Relaxed structures from a DFT study of an adlayer of (CH3)3CN on Mo(111)

They can include metastable forms and reference structures, such as a clean host or a free molecule. Learned potentials proposed many of the starting structures, and made any amorphous part.

A slab (C24H54Mo84N6), relaxed in rev-vdW-DF2 with the first 42 atoms held:
168
Lattice="11.7814 0 0 -5.8907 10.203 0 0 0 30" pbc="T T F"
Mo 9.257 0.486 6
Mo 1.683 1.943 6
Mo 5.891 3.401 6
Mo -1.683 4.859 6
Mo 2.525 6.316 6
Mo 6.732 7.774 6
Mo -0.841 9.231 6
Mo 6.732 0.972 6.909
Mo -0.841 2.429 6.909
Mo 3.366 3.887 6.909
Mo 7.574 5.344 6.909
Mo 0 6.802 6.909
Mo 4.208 8.26 6.909
Mo -3.366 9.717 6.909
Mo 0 0 7.818
Mo 4.208 1.458 7.818
Mo 8.415 2.915 7.818
Mo 0.842 4.373 7.818
Mo 5.049 5.83 7.818
Mo -2.525 7.288 7.818
Mo 1.683 8.745 7.818
Mo 9.257 0.486 8.727
Mo 1.683 1.943 8.727
Mo 5.891 3.401 8.727
Mo -1.683 4.859 8.727
Mo 2.525 6.316 8.727
Mo 6.732 7.774 8.727
Mo -0.841 9.231 8.727
Mo 6.732 0.972 9.636
Mo -0.841 2.429 9.636
Mo 3.366 3.887 9.636
Mo 7.574 5.344 9.636
Mo 0 6.802 9.636
Mo 4.208 8.26 9.636
Mo -3.366 9.717 9.636
Mo 0 0 10.545
Mo 4.208 1.458 10.545
Mo 8.415 2.915 10.545
Mo 0.842 4.373 10.545
Mo 5.049 5.83 10.545
Mo -2.525 7.288 10.545
Mo 1.683 8.745 10.545
Mo 1.684 1.931 11.438
Mo 6.757 7.779 11.438
Mo 9.233 0.483 11.459
Mo 5.896 3.406 11.469
Mo -1.676 4.854 11.495
Mo 2.511 6.315 11.459
Mo -0.846 9.232 11.479
Mo 3.394 3.887 12.331
Mo 4.184 8.252 12.294
Mo 6.703 0.952 12.384
Mo -0.864 2.434 12.418
Mo 7.595 5.333 12.372
Mo -0.025 6.782 12.434
Mo -3.33 9.724 12.386
Mo 4.2 1.489 13.326
Mo 8.405 2.896 13.306
Mo 0.889 4.348 13.256
Mo 5.086 5.893 13.254
Mo 1.607 8.727 13.287
Mo 5.843 10.19 13.251
Mo -2.485 7.295 13.359
Mo 6.796 7.787 14.083
Mo 9.2 0.494 14.205
Mo 1.629 1.995 14.159
Mo 6.002 3.411 14.226
Mo 2.496 6.242 14.217
Mo -1.799 4.822 14.319
Mo -0.9 9.162 14.398
Mo 4.087 8.266 14.887
Mo 3.661 4.065 15.007
Mo 7.564 5.376 15.039
Mo 6.751 1.016 15.08
Mo -0.93 2.382 15.064
Mo 0.049 6.499 15.116
Mo -3.521 9.792 15.053
Mo 1.578 8.68 15.736
Mo 3.975 1.625 15.848
Mo 5.282 6.176 15.817
Mo 5.844 9.922 15.791
Mo 1.394 3.684 15.993
N -0.507 4.455 16.053
Mo 8.392 2.552 16.263
Mo -2.855 7.575 16.344
N -1.786 9.525 16.28
N 5.074 8.164 16.736
N 3.202 3.341 16.972
H 6.561 0.566 17.084
H 5.371 1.988 17.178
H 1.034 6.057 17.314
H 2.705 7.706 17.306
H -0.65 6.7 17.362
C 5.587 0.936 17.536
C -0.607 4.618 17.542
H -2.606 5.416 17.475
H 2.613 9.567 17.505
H 10.437 0.56 17.574
C -1.315 9.988 17.629
H 5.785 3.803 17.682
H 5.072 5.463 17.737
C 0.053 5.962 17.808
H 0.363 8.625 17.765
H 2.777 5.858 17.916
C 2.964 8.596 17.938
H 2.891 1.116 18.038
N 8.362 2.056 18.044
H 1.067 3.078 17.992
C 4.495 8.606 18.027
H -0.625 2.526 18.051
H 9.268 3.763 18.104
C -2.003 4.729 18.077
N -3.177 7.524 18.141
H -5.635 10.035 18.114
C 0.025 3.389 18.244
C 5.069 4.448 18.205
C 3.645 3.919 18.289
H -3.287 9.598 18.31
C 5.04 10.024 18.252
C 3.34 0.19 18.426
C -0.53 8.915 18.356
H 5.922 1.189 18.548
H -1.144 8.036 18.495
C 2.774 5.097 18.705
H 1.756 4.781 18.922
H 7.233 5.708 18.916
H 0.17 6.234 18.867
H 2.463 8.451 18.902
H 5.976 7.45 19.026
H -1.955 5.119 19.097
H 5.437 4.661 19.215
H 4.356 6.779 19.17
C 4.929 7.701 19.168
H 10.761 0.195 19.269
H 0.067 3.571 19.33
H -0.19 9.284 19.333
H 7.287 0.005 19.473
H 3.579 0.331 19.486
C 8.304 1.948 19.526
H 4.281 2.155 19.46
C 3.559 2.968 19.501
H 2.553 2.538 19.611
H 7.177 3.788 19.6
H 3.159 5.535 19.637
C -3.373 7.407 19.615
H -4.824 9.113 19.641
H 6.173 2.361 19.885
C 7.631 6.087 19.863
C 8.055 0.519 20.05
H 10.476 1.916 19.965
H 3.072 10.111 20.041
C 7.154 2.81 20.071
H 4.789 8.19 20.146
H 9.722 3.498 20.247
H -1.393 6.516 20.156
C 9.565 2.417 20.302
H 8.297 5.327 20.282
C -4.119 8.605 20.297
H 3.774 3.551 20.41
C -2.088 7.294 20.492
H 6.806 6.218 20.578
H -1.545 8.242 20.576
H -3.411 9.353 20.669
H 7.714 0.58 21.096
H 7.253 2.932 21.162
H -4.674 8.226 21.167
H 9.418 2.16 21.363
H -2.423 7.023 21.506

A slab (C24H54Mo84N6), relaxed in rev-vdW-DF2 with the first 42 atoms held:
168
Lattice="11.7814 0 0 -5.8907 10.203 0 0 0 30" pbc="T T F"
Mo 9.257 0.486 6
Mo 1.683 1.943 6
Mo 5.891 3.401 6
Mo -1.683 4.859 6
Mo 2.525 6.316 6
Mo 6.732 7.774 6
Mo -0.841 9.231 6
Mo 6.732 0.972 6.909
Mo -0.841 2.429 6.909
Mo 3.366 3.887 6.909
Mo 7.574 5.344 6.909
Mo 0 6.802 6.909
Mo 4.208 8.26 6.909
Mo -3.366 9.717 6.909
Mo 0 0 7.818
Mo 4.208 1.458 7.818
Mo 8.415 2.915 7.818
Mo 0.842 4.373 7.818
Mo 5.049 5.83 7.818
Mo -2.525 7.288 7.818
Mo 1.683 8.745 7.818
Mo 9.257 0.486 8.727
Mo 1.683 1.943 8.727
Mo 5.891 3.401 8.727
Mo -1.683 4.859 8.727
Mo 2.525 6.316 8.727
Mo 6.732 7.774 8.727
Mo -0.841 9.231 8.727
Mo 6.732 0.972 9.636
Mo -0.841 2.429 9.636
Mo 3.366 3.887 9.636
Mo 7.574 5.344 9.636
Mo 0 6.802 9.636
Mo 4.208 8.26 9.636
Mo -3.366 9.717 9.636
Mo 0 0 10.545
Mo 4.208 1.458 10.545
Mo 8.415 2.915 10.545
Mo 0.842 4.373 10.545
Mo 5.049 5.83 10.545
Mo -2.525 7.288 10.545
Mo 1.683 8.745 10.545
Mo 9.239 0.48 11.443
Mo 1.703 1.94 11.465
Mo 5.892 3.395 11.48
Mo -1.686 4.874 11.459
Mo 2.539 6.313 11.457
Mo 6.732 7.776 11.476
Mo -0.859 9.231 11.477
Mo -0.821 2.439 12.279
Mo 6.71 0.974 12.393
Mo 3.389 3.878 12.406
Mo 7.56 5.336 12.416
Mo 0.012 6.818 12.365
Mo 4.227 8.252 12.357
Mo -3.373 9.71 12.411
Mo 0.009 0.028 13.282
Mo 4.218 1.438 13.338
Mo 8.422 2.881 13.264
Mo 0.858 4.424 13.258
Mo 5.054 5.801 13.301
Mo -2.518 7.282 13.338
Mo 1.642 8.706 13.271
Mo 9.206 0.423 14.098
Mo -1.692 4.891 14.145
Mo 1.752 1.946 14.228
Mo 2.5 6.384 14.229
Mo 6.7 7.826 14.286
Mo -0.845 9.265 14.267
Mo 5.808 3.3 14.438
Mo -0.771 2.528 14.892
Mo 7.613 5.198 15.029
Mo 4.128 8.313 14.986
Mo 6.769 0.854 15.087
Mo 3.263 3.895 15.086
Mo -3.367 9.812 15.08
Mo 0.011 6.832 15.163
Mo 5.076 5.841 15.698
Mo 11.575 0.26 15.753
Mo 8.676 2.636 15.756
Mo 0.899 4.481 15.78
Mo -2.654 7.183 15.866
Mo 1.906 8.769 16.193
N 6.985 6.859 16.258
Mo 4.043 1.516 16.372
N 6.013 2.333 16.366
N 10.371 1.794 16.796
N -0.997 6.912 16.897
H 5.086 8.88 16.95
H -4.191 9.483 17.039
H 7.531 4.683 17.278
H 0.925 3.278 17.418
H -0.7 4.25 17.385
H 4.581 7.284 17.508
H 8.641 3.263 17.644
H 5.277 4.648 17.634
C 6.757 7.521 17.583
H 1.107 1.218 17.736
C 6.413 2.828 17.726
C 5.354 8.064 17.667
H -2.955 8.27 17.669
C -4.004 8.625 17.738
C 7.644 3.733 17.82
C -0.058 3.518 17.923
H 0.865 5.552 17.866
H 7.6 1.06 18.013
N 2.326 8.707 17.973
N 3.618 1.33 18.147
C -0.8 2.213 18.083
H -1.513 9.036 18.195
H 4.33 3.306 18.255
C 5.323 3.745 18.285
C -0.697 7.003 18.331
H 1.447 7.073 18.375
H 0.216 8.976 18.417
H 5.931 0.876 18.546
C 0.268 1.205 18.463
C 6.771 1.573 18.528
H 11.664 0.191 18.575
C 0.665 6.358 18.587
H -2.121 5.385 18.69
C -0.718 8.493 18.714
H 5.166 8.469 18.66
H -4.041 9.072 18.731
H 7.687 5.961 18.829
H 3.41 6.492 18.827
C 6.829 6.621 18.834
H 4.005 10.186 18.829
H 0.213 3.938 18.897
H 7.761 3.988 18.884
H 5.921 6.027 18.938
H 2.192 3.225 18.974
H 9.104 1.893 19.211
C -1.755 6.291 19.189
C 10.034 2.447 19.293
H 5.565 4.092 19.3
H 0.686 1.505 19.424
H -1.988 3.51 19.411
H -2.597 6.957 19.391
C 2.723 8.548 19.401
C 3.389 1.494 19.622
H 7.084 1.811 19.554
H 0.761 5.938 19.599
C 3.344 7.133 19.715
H 6.9 7.266 19.725
C 3.689 9.698 19.748
H -0.87 8.613 19.795
H 1.654 0.096 19.926
C 2.642 2.839 19.89
H 10.537 2.136 20.222
H -1.331 6.009 20.166
H 4.346 7.226 20.155
H -2.631 9.597 20.232
C 2.653 0.305 20.303
H 5.309 2.404 20.286
H 3.337 3.607 20.256
H 4.564 9.365 20.332
H 9.067 0.246 20.36
H 2.726 6.595 20.446
H 1.09 9.676 20.371
H 5.227 0.635 20.52
C 4.653 1.569 20.526
H 0.892 7.902 20.506
C 1.614 8.72 20.479
H 1.859 2.722 20.657
H 2.539 0.542 21.372
H 2.135 8.73 21.451
H 4.292 1.73 21.554

A slab (C24H54Mo84N6), relaxed in rev-vdW-DF2 with the first 42 atoms held:
168
Lattice="11.7814 0 0 -5.8907 10.203 0 0 0 30" pbc="T T F"
Mo 9.257 0.486 6
Mo 1.683 1.943 6
Mo 5.891 3.401 6
Mo -1.683 4.859 6
Mo 2.525 6.316 6
Mo 6.732 7.774 6
Mo -0.841 9.231 6
Mo 6.732 0.972 6.909
Mo -0.841 2.429 6.909
Mo 3.366 3.887 6.909
Mo 7.574 5.344 6.909
Mo 0 6.802 6.909
Mo 4.208 8.26 6.909
Mo -3.366 9.717 6.909
Mo 0 0 7.818
Mo 4.208 1.458 7.818
Mo 8.415 2.915 7.818
Mo 0.842 4.373 7.818
Mo 5.049 5.83 7.818
Mo -2.525 7.288 7.818
Mo 1.683 8.745 7.818
Mo 9.257 0.486 8.727
Mo 1.683 1.943 8.727
Mo 5.891 3.401 8.727
Mo -1.683 4.859 8.727
Mo 2.525 6.316 8.727
Mo 6.732 7.774 8.727
Mo -0.841 9.231 8.727
Mo 6.732 0.972 9.636
Mo -0.841 2.429 9.636
Mo 3.366 3.887 9.636
Mo 7.574 5.344 9.636
Mo 0 6.802 9.636
Mo 4.208 8.26 9.636
Mo -3.366 9.717 9.636
Mo 0 0 10.545
Mo 4.208 1.458 10.545
Mo 8.415 2.915 10.545
Mo 0.842 4.373 10.545
Mo 5.049 5.83 10.545
Mo -2.525 7.288 10.545
Mo 1.683 8.745 10.545
Mo 9.239 0.48 11.443
Mo 1.703 1.939 11.465
Mo 5.892 3.395 11.48
Mo -1.686 4.873 11.458
Mo 2.539 6.312 11.458
Mo 6.732 7.776 11.476
Mo -0.859 9.231 11.478
Mo -0.821 2.438 12.279
Mo 6.71 0.973 12.394
Mo 3.389 3.878 12.406
Mo 7.56 5.335 12.416
Mo 0.012 6.818 12.365
Mo 4.227 8.252 12.357
Mo -3.373 9.71 12.411
Mo 0.009 0.027 13.282
Mo 4.217 1.437 13.339
Mo 8.422 2.88 13.263
Mo 0.857 4.424 13.258
Mo 5.054 5.8 13.301
Mo -2.517 7.281 13.338
Mo 1.642 8.706 13.273
Mo 9.204 0.423 14.098
Mo -1.692 4.89 14.145
Mo 1.751 1.945 14.227
Mo 2.5 6.383 14.23
Mo 6.701 7.824 14.284
Mo -0.844 9.264 14.267
Mo 5.807 3.297 14.44
Mo -0.771 2.526 14.892
Mo 7.614 5.195 15.029
Mo 4.13 8.312 14.985
Mo 6.768 0.854 15.09
Mo 3.261 3.894 15.087
Mo -3.367 9.811 15.081
Mo 0.012 6.83 15.163
Mo 5.077 5.84 15.698
Mo 11.573 0.259 15.753
Mo 8.676 2.636 15.754
Mo 0.897 4.478 15.781
Mo -2.651 7.181 15.866
Mo 1.911 8.768 16.197
N 6.987 6.858 16.253
Mo 4.036 1.515 16.376
N 6.002 2.328 16.37
N 10.368 1.792 16.795
N -0.996 6.906 16.899
H 5.09 8.876 16.957
H -4.195 9.486 17.028
H 7.526 4.672 17.276
H 0.915 3.281 17.425
H -0.711 4.247 17.388
H 4.592 7.28 17.517
H 8.628 3.247 17.648
H 5.27 4.647 17.638
C 6.767 7.52 17.579
H 1.104 1.221 17.738
C 6.402 2.824 17.73
C 5.364 8.06 17.672
H -2.944 8.281 17.658
C -3.996 8.628 17.727
C 7.635 3.724 17.822
C -0.069 3.518 17.928
H 0.87 5.546 17.856
H 7.584 1.053 18.018
N 2.336 8.701 17.976
C -0.806 2.209 18.085
N 3.61 1.328 18.151
H -1.503 9.031 18.193
H 4.319 3.308 18.26
C 5.313 3.744 18.289
C -0.688 6.998 18.333
H 1.458 7.064 18.367
H 0.227 8.972 18.414
C 0.264 1.203 18.463
C 6.757 1.568 18.534
H 11.663 0.187 18.567
H 5.916 0.874 18.553
C 0.675 6.35 18.581
H -2.102 5.376 18.718
C -0.706 8.489 18.713
H 5.183 8.466 18.668
H -4.033 9.077 18.72
H 7.712 5.962 18.812
H 3.413 6.479 18.822
C 6.852 6.618 18.827
H 4.015 10.176 18.843
H 0.198 3.938 18.902
H 7.752 3.984 18.886
H 5.948 6.019 18.934
H 2.175 3.215 18.98
H 9.097 1.876 19.208
C -1.739 6.292 19.202
C 10.024 2.435 19.294
H 5.557 4.09 19.304
H 0.678 1.498 19.427
H -2.003 3.496 19.413
H -2.583 6.956 19.399
C 2.732 8.535 19.404
C 3.38 1.488 19.627
H 7.071 1.806 19.559
H 0.777 5.927 19.59
C 3.354 7.119 19.712
H 6.926 7.26 19.72
H -0.858 8.612 19.793
C 3.696 9.684 19.76
H 1.648 0.085 19.929
C 2.628 2.83 19.895
H 4.36 7.21 20.145
H 10.526 2.123 20.222
H -1.308 6.025 20.181
H -2.635 9.589 20.231
C 2.646 0.295 20.305
H 5.295 2.403 20.293
H 3.322 3.601 20.259
H 4.569 9.349 20.345
H 9.071 0.229 20.372
H 2.74 6.58 20.447
H 1.098 9.658 20.38
H 5.219 0.634 20.529
C 4.641 1.566 20.532
H 0.9 7.882 20.504
C 1.622 8.7 20.482
H 1.847 2.711 20.664
H 2.534 0.529 21.375
H 2.142 8.704 21.455
H 4.278 1.727 21.559

A slab (C24H54Mo84N6), relaxed in rev-vdW-DF2 with the first 42 atoms held:
168
Lattice="11.7814 0 0 -5.8907 10.203 0 0 0 30" pbc="T T F"
Mo 9.257 0.486 6
Mo 1.683 1.943 6
Mo 5.891 3.401 6
Mo -1.683 4.859 6
Mo 2.525 6.316 6
Mo 6.732 7.774 6
Mo -0.841 9.231 6
Mo 6.732 0.972 6.909
Mo -0.841 2.429 6.909
Mo 3.366 3.887 6.909
Mo 7.574 5.344 6.909
Mo 0 6.802 6.909
Mo 4.208 8.26 6.909
Mo -3.366 9.717 6.909
Mo 0 0 7.818
Mo 4.208 1.458 7.818
Mo 8.415 2.915 7.818
Mo 0.842 4.373 7.818
Mo 5.049 5.83 7.818
Mo -2.525 7.288 7.818
Mo 1.683 8.745 7.818
Mo 9.257 0.486 8.727
Mo 1.683 1.943 8.727
Mo 5.891 3.401 8.727
Mo -1.683 4.859 8.727
Mo 2.525 6.316 8.727
Mo 6.732 7.774 8.727
Mo -0.841 9.231 8.727
Mo 6.732 0.972 9.636
Mo -0.841 2.429 9.636
Mo 3.366 3.887 9.636
Mo 7.574 5.344 9.636
Mo 0 6.802 9.636
Mo 4.208 8.26 9.636
Mo -3.366 9.717 9.636
Mo 0 0 10.545
Mo 4.208 1.458 10.545
Mo 8.415 2.915 10.545
Mo 0.842 4.373 10.545
Mo 5.049 5.83 10.545
Mo -2.525 7.288 10.545
Mo 1.683 8.745 10.545
Mo 1.677 1.942 11.447
Mo 9.236 0.482 11.466
Mo 5.899 3.412 11.47
Mo -1.671 4.858 11.497
Mo 2.505 6.313 11.467
Mo 6.758 7.772 11.454
Mo -0.839 9.238 11.467
Mo 3.376 3.901 12.31
Mo 4.193 8.251 12.306
Mo 6.715 0.962 12.391
Mo -0.867 2.426 12.403
Mo 7.595 5.331 12.387
Mo -0.018 6.801 12.396
Mo -3.337 9.71 12.376
Mo 4.198 1.493 13.3
Mo 8.417 2.897 13.307
Mo 0.844 4.36 13.344
Mo 5.075 5.885 13.273
Mo -2.462 7.289 13.339
Mo 1.621 8.728 13.284
Mo 5.852 10.177 13.257
Mo 1.635 1.94 14.068
Mo 6.809 7.754 14.123
Mo 9.214 0.516 14.217
Mo 5.984 3.419 14.226
Mo -1.735 4.816 14.25
Mo 2.474 6.276 14.194
Mo -0.872 9.197 14.338
Mo 3.545 4.029 14.936
Mo 4.115 8.262 14.925
Mo 7.58 5.342 15.048
Mo -3.505 9.781 15.023
Mo 6.78 1.052 15.082
Mo -0.879 2.353 15.08
Mo 0.006 6.592 15.306
Mo 1.556 8.667 15.742
Mo 3.945 1.618 15.814
Mo 5.201 6.15 15.831
Mo 5.832 9.901 15.82
Mo 1.21 3.974 16.018
Mo -2.71 7.547 16.235
N -1.758 9.514 16.245
Mo 8.41 2.698 16.272
N 3.099 3.317 16.857
N 0.223 5.427 16.898
N 5.051 8.153 16.851
H 5.472 1.863 17.028
H 6.626 0.467 17.108
H -2.099 4.527 17.084
H 5.553 4.555 17.184
H 2.638 7.727 17.291
H 2.575 9.619 17.329
H 10.368 0.603 17.407
C 5.644 0.855 17.516
H 3.768 6.095 17.544
C -1.282 9.938 17.607
H -0.737 2.675 17.716
H 2.106 5.581 17.736
H 1.066 2.94 17.821
H 0.303 8.456 17.787
C 2.857 8.668 17.86
H 3.024 1.203 17.975
N -3.174 7.531 17.982
N 8.313 2.344 18.086
C 3.613 3.997 18.094
C 5.125 4.121 18.118
C -0.285 4.792 18.14
C -1.776 4.889 18.075
C 3.108 5.437 18.144
H -2.077 5.931 18.116
C 4.378 8.696 18.081
H -5.751 10.116 18.129
H 5.662 3.179 18.203
C 0.063 3.271 18.188
C 4.917 10.131 18.189
H -3.293 9.713 18.256
C 3.394 0.244 18.376
C -0.565 8.824 18.369
H 5.911 1.189 18.524
H 6.348 6.649 18.508
H -1.216 7.964 18.51
H -2.293 4.297 18.825
H 7.537 5.394 18.823
H 2.277 8.611 18.785
H 5.408 4.738 18.974
H 10.583 0.424 19.138
H 0.121 2.968 19.242
H 3.128 5.82 19.17
C 7.086 6.303 19.237
H 7.236 0.174 19.335
H 0.251 6.545 19.345
H -0.215 9.194 19.346
H 3.629 0.393 19.438
C 3.252 3.283 19.424
C 0.27 5.45 19.421
H 4.463 6.953 19.441
C -3.598 7.348 19.382
H 2.209 2.958 19.49
C 4.614 8.029 19.451
H -4.678 9.309 19.54
C 8.238 2.12 19.563
H 3.886 2.405 19.582
H 1.29 5.133 19.643
H 5.606 8.226 19.831
H 8.909 0.055 19.89
H 10.415 2.079 19.944
C 7.995 0.647 19.954
H 6.108 2.511 20.017
H 7.134 3.966 19.996
C -4.068 8.623 20.132
H -2.279 5.754 20.185
H 6.599 6.078 20.202
H 3.902 8.46 20.173
C 7.103 2.907 20.254
H 3.446 3.969 20.264
H -0.351 5.147 20.276
C 9.508 2.505 20.374
C -2.557 6.785 20.39
H 9.642 3.587 20.483
H -1.652 7.402 20.45
H -3.202 9.18 20.511
H 7.656 0.603 21.002
H -4.646 8.307 21.014
H 7.23 2.817 21.345
H 9.398 2.095 21.391
H -3.03 6.803 21.385

A slab (C28H63Mo84N7), relaxed in rev-vdW-DF2 with the first 42 atoms held:
182
Lattice="11.7814 0 0 -5.8907 10.203 0 0 0 30" pbc="T T F"
Mo 9.257 0.486 6
Mo 1.683 1.943 6
Mo 5.891 3.401 6
Mo -1.683 4.859 6
Mo 2.525 6.316 6
Mo 6.732 7.774 6
Mo -0.841 9.231 6
Mo 6.732 0.972 6.909
Mo -0.841 2.429 6.909
Mo 3.366 3.887 6.909
Mo 7.574 5.344 6.909
Mo 0 6.802 6.909
Mo 4.208 8.26 6.909
Mo -3.366 9.717 6.909
Mo 0 0 7.818
Mo 4.208 1.458 7.818
Mo 8.415 2.915 7.818
Mo 0.842 4.373 7.818
Mo 5.049 5.83 7.818
Mo -2.525 7.288 7.818
Mo 1.683 8.745 7.818
Mo 9.257 0.486 8.727
Mo 1.683 1.943 8.727
Mo 5.891 3.401 8.727
Mo -1.683 4.859 8.727
Mo 2.525 6.316 8.727
Mo 6.732 7.774 8.727
Mo -0.841 9.231 8.727
Mo 6.732 0.972 9.636
Mo -0.841 2.429 9.636
Mo 3.366 3.887 9.636
Mo 7.574 5.344 9.636
Mo 0 6.802 9.636
Mo 4.208 8.26 9.636
Mo -3.366 9.717 9.636
Mo 0 0 10.545
Mo 4.208 1.458 10.545
Mo 8.415 2.915 10.545
Mo 0.842 4.373 10.545
Mo 5.049 5.83 10.545
Mo -2.525 7.288 10.545
Mo 1.683 8.745 10.545
Mo 9.25 0.485 11.462
Mo 1.685 1.939 11.459
Mo 5.887 3.394 11.463
Mo -1.683 4.874 11.47
Mo 2.514 6.333 11.463
Mo 6.731 7.772 11.464
Mo -0.834 9.226 11.487
Mo 6.716 0.946 12.336
Mo -0.847 2.449 12.361
Mo 3.374 3.898 12.351
Mo 7.588 5.339 12.374
Mo -0.013 6.806 12.404
Mo 4.192 8.255 12.382
Mo -3.351 9.717 12.375
Mo 8.396 2.91 13.245
Mo 0.855 4.379 13.248
Mo 4.215 1.437 13.32
Mo 5.023 5.836 13.267
Mo -2.538 7.29 13.295
Mo 1.707 8.784 13.349
Mo 5.865 10.185 13.271
Mo 9.301 0.473 14.178
Mo 1.685 1.919 14.172
Mo 5.941 3.372 14.151
Mo 2.497 6.368 14.226
Mo 6.689 7.818 14.17
Mo -0.747 9.193 14.346
Mo -1.745 4.867 14.407
Mo -0.727 2.296 15.022
Mo -3.548 9.754 15.038
Mo 6.779 0.948 15.08
Mo 3.365 3.849 15.054
Mo 0.174 6.88 15.092
Mo 7.463 5.431 15.17
Mo 4.177 8.338 15.162
Mo 8.595 3.025 15.697
Mo 0.755 4.306 15.668
Mo 4.927 5.819 15.746
Mo -2.497 7.456 15.682
Mo 4.204 1.328 15.888
Mo 0.008 0.167 16.32
N -1.31 3.935 16.366
N -1.851 9.476 16.356
H 9.422 1.479 16.59
Mo 1.813 8.686 16.672
N 7.264 0.427 16.912
N 3.74 2.911 16.869
N 6.502 5.705 16.942
H -0.688 6.512 16.856
H 7.227 3.583 16.992
H 5.332 8.058 17.009
H 0.878 5.565 17.275
H -3.947 7.739 17.256
H -2.962 5.825 17.417
H 5.863 2.71 17.5
H 2.937 5.381 17.465
C -0.203 5.738 17.527
H 1.378 3.782 17.618
C 9.104 1.56 17.683
C 6.924 2.806 17.747
C -1.189 4.596 17.703
H 4.089 6.919 17.737
H -3.92 9.776 17.788
H 9.585 0.611 17.949
C 7.634 1.462 17.935
H 4.657 4.997 17.861
C 5.055 7.403 17.889
C -1.778 9.508 17.883
H 2.876 0.994 18.134
H 5.186 1.185 18.115
C 6.315 6.54 18.146
H -1.998 7.342 18.057
N 0.032 0.309 18.206
H 1.563 2.145 18.211
H 9.592 2.364 18.207
C 3.375 3.403 18.199
C 3.615 4.885 18.179
C -2.504 5.164 18.168
H 8.574 4.348 18.33
C 7.406 7.568 18.266
C -3.058 10.126 18.336
C 1.908 3.17 18.366
H -0.072 6.293 18.444
H -0.401 8.006 18.444
N 1.882 8.048 18.399
H 0.239 9.906 18.444
C 5.159 0.169 18.513
C -1.478 8.172 18.517
H -4.812 8.525 18.512
H -0.337 2.754 18.563
H 4.863 8.161 18.648
H 7.016 3.377 18.683
C -0.784 3.696 18.889
H -3.618 7.316 19.003
H -2.367 5.689 19.125
H 3.512 5.35 19.162
C 7.501 1.158 19.435
H 1.612 3.527 19.351
H 1.545 5.527 19.425
H -3.193 9.97 19.411
C 4.06 2.875 19.49
H 5.149 2.953 19.468
H -1.665 3.473 19.506
H 5.589 4.942 19.542
C 6.304 5.761 19.489
H 7.806 0.134 19.622
H 4.89 0.251 19.578
H -0.106 4.234 19.554
H -1.767 8.191 19.582
C 0.034 0.317 19.74
H 3.789 1.849 19.735
H 7.303 5.352 19.682
H 3.781 10.177 19.733
H 6.51 1.332 19.856
C 1.849 7.665 19.872
H 8.184 1.833 19.968
H 10.13 1.644 20.071
H 3.867 6.8 20.102
C 10.398 0.602 20.243
H 0.139 6.31 20.21
C 1.236 6.273 20.154
H 5.804 8.319 20.156
H 1.951 1.35 20.268
H 3.701 3.505 20.319
H 6.083 6.45 20.317
H 0.509 2.386 20.387
H 3.783 8.549 20.358
H 0.102 8.945 20.41
C 0.887 1.372 20.507
C 3.254 7.611 20.497
H -4.368 8.998 20.454
C 6.338 9.205 20.489
C 1.046 8.599 20.831
H 1.582 5.939 21.146
H 1.627 9.464 21.169
H 10.323 0.419 21.327
H 6.079 9.349 21.548
H 0.792 1.135 21.578
H 3.147 7.45 21.582
H 0.813 8.014 21.734
